Relaxed surfaces of LiInSn2 (P4/mmm)

Miller indices refer to the conventional cell with roughly a = 4.5 Å, c = 4.5 Å. A slab's termination, or an adsorbate's site, needn't be the most stable one. Unless it was free, the lattice is the bulk crystal's, which may come from another functional.

A (111) slab (6 In, 6 Li and 12 Sn atoms), relaxed in r2SCAN:
24
Lattice="6.5691 0 0 3.2845 5.5388 0 0 0 27.5635" pbc="T T F"
In 6.569 5.415 7.186
Sn 1.613 2.632 7.31
Sn 4.956 2.632 7.31
Li 3.285 5.434 7.327
Sn 1.7 0.79 9.847
Sn 4.869 0.79 9.847
In 3.285 3.572 9.819
Li 6.569 3.548 9.92
In 6.569 1.638 12.431
Li 3.285 1.696 12.42
Sn 4.936 4.435 12.502
Sn 8.202 4.435 12.502
Sn 1.633 2.443 15.062
Sn 4.936 2.443 15.062
Li 3.285 5.182 15.144
In 6.569 5.239 15.132
Li 6.569 3.33 17.644
Sn 1.584 0.548 17.717
Sn 4.985 0.548 17.717
In 3.285 3.305 17.745
Li 3.285 1.444 20.237
Sn 4.956 4.245 20.254
Sn 8.182 4.245 20.254
In 6.569 1.463 20.378

A (101) slab (5 In, 5 Li and 10 Sn atoms), relaxed in r2SCAN with the first 8 atoms held:
20
Lattice="4.645 0 0 0 6.4394 0 0 0 28.8168" pbc="T T F"
Sn 0 2.958 11.996
Li 0 6.178 11.996
Sn 2.323 1.282 13.604
In 2.323 4.502 13.604
Li 0 2.827 15.213
Sn 0 6.047 15.213
In 2.323 1.152 16.821
Sn 2.323 4.371 16.821
Sn 2.323 1.304 7.327
In 2.323 4.487 7.267
Sn 0 6.16 8.613
Li 0 2.937 8.932
In 2.323 1.284 10.397
Sn 2.323 4.589 10.472
Sn 0 2.823 18.237
Li 0 6.028 18.29
Sn 2.323 0.947 19.998
In 2.323 4.163 20.112
Li 0 2.503 21.201
Sn 0 5.781 21.337

A (001) slab (4 In, 4 Li and 8 Sn atoms), relaxed in r2SCAN with the first 8 atoms held:
16
Lattice="4.645 0 0 0 4.645 0 0 0 29.9494" pbc="T T F"
Li 0 0 11.63
In 2.323 2.323 11.63
Sn 2.323 0 13.86
Sn 0 2.323 13.86
Li 0 0 16.09
In 2.323 2.323 16.09
Sn 2.323 0 18.32
Sn 0 2.323 18.32
In 2.323 2.323 7.086
Li 0 0 7.4
Sn 2.323 0 9.36
Sn 0 2.323 9.36
Li 0 0 20.516
In 2.323 2.323 20.601
Sn 2.323 0 22.736
Sn 0 2.323 22.736

A (212) slab (14 In, 14 Li and 28 Sn atoms), relaxed in r2SCAN:
56
Lattice="6.4394 0 0 -0.2619 19.6627 0 0 0 24.9798" pbc="T T F"
In 4.21 18.369 7.274
Sn 1.051 18.356 7.355
Sn 6.161 1.2 8.099
Sn 2.57 10.854 8.122
Li 5.81 10.969 8.093
Li 3.01 1.287 8.277
In 4.289 13.614 8.443
Sn 1.107 13.49 8.64
In 1.254 3.835 8.858
Sn 4.488 3.826 9.098
Sn 5.749 16.451 9.137
Li 2.52 16.282 9.242
Sn 2.647 6.528 9.54
Li 5.926 6.385 9.67
Sn 0.937 9.095 9.945
In 4.246 9.193 10.109
In 1.24 19.096 10.296
Sn 4.603 19.146 10.351
Sn 5.9 12.107 10.872
Li 2.725 11.968 10.965
Sn 3.023 2.02 11.214
Li 6.305 2.059 11.232
Sn 4.251 14.721 11.436
In 1.028 14.75 11.522
Sn 1.539 4.896 11.886
In 4.678 4.794 12.042
Li 2.827 7.547 12.49
Sn 6.047 7.547 12.49
Sn 2.696 17.379 12.49
Li 5.916 17.379 12.49
In 0.976 10.301 12.938
Sn 4.114 10.199 13.094
In 4.626 0.345 13.458
Sn 1.402 0.374 13.544
Li 5.788 13.036 13.748
Sn 2.63 13.075 13.766
Li 2.929 3.127 14.015
Sn 6.193 2.988 14.108
Sn 0.789 15.612 14.629
In 4.152 15.662 14.684
In 1.408 5.902 14.871
Sn 4.717 6 15.035
Li 6.167 8.71 15.309
Sn 3.007 8.566 15.44
Li 2.872 18.476 15.737
Sn 6.082 18.306 15.843
Sn 1.166 11.268 15.882
In 4.399 11.26 16.122
Sn 4.547 1.605 16.34
In 1.365 1.481 16.537
Li 2.644 13.808 16.703
Li 6.283 4.126 16.887
Sn 3.084 4.241 16.858
Sn 5.932 13.895 16.881
Sn 4.341 16.402 17.624
In 1.182 16.389 17.706

A (112) slab (14 In, 14 Li and 28 Sn atoms), relaxed in r2SCAN:
56
Lattice="6.5691 0 0 0 15.8799 0 0 0 27.2543" pbc="T T F"
In 3.285 15.815 7.183
Li 0 0.017 7.595
Sn 1.716 2.456 8.299
Sn 4.853 2.456 8.299
Sn 1.749 10.429 8.305
Sn 4.82 10.429 8.305
In 0 5.081 8.941
In 0 12.926 8.998
Li 3.285 13.072 9.136
Li 3.285 5.12 9.205
Sn 1.634 7.769 9.841
Sn 4.935 7.769 9.841
Sn 1.691 15.646 10.015
Sn 4.878 15.646 10.015
Li 0 10.32 10.942
In 3.285 10.323 10.948
Li 0 2.373 10.96
In 3.285 2.389 10.953
Sn 1.628 5.076 11.799
Sn 4.941 5.076 11.799
Sn 1.594 12.985 11.82
Sn 4.975 12.985 11.82
Li 3.285 7.635 12.608
In 0 7.692 12.567
In 0 15.629 12.747
Li 3.285 15.586 12.749
Sn 1.642 2.399 13.627
Sn 4.927 2.399 13.627
Sn 1.642 10.339 13.627
Sn 4.927 10.339 13.627
In 3.285 5.048 14.507
Li 0 5.092 14.505
Li 0 13.043 14.646
In 3.285 12.985 14.687
Sn 1.691 7.692 15.435
Sn 4.878 7.692 15.435
Sn 1.656 15.601 15.456
Sn 4.913 15.601 15.456
In 0 2.409 16.302
Li 3.285 2.425 16.294
In 0 10.354 16.306
Li 3.285 10.357 16.312
Sn 1.593 5.032 17.239
Sn 4.976 5.032 17.239
Sn 1.65 12.908 17.414
Sn 4.919 12.908 17.414
Li 0 15.558 18.049
Li 0 7.606 18.119
In 3.285 7.752 18.256
In 3.285 15.597 18.314
Sn 1.536 10.248 18.949
Sn 5.033 10.248 18.949
Sn 1.568 2.342 18.955
Sn 5.001 2.342 18.955
Li 3.285 4.78 19.66
In 0 4.863 20.071
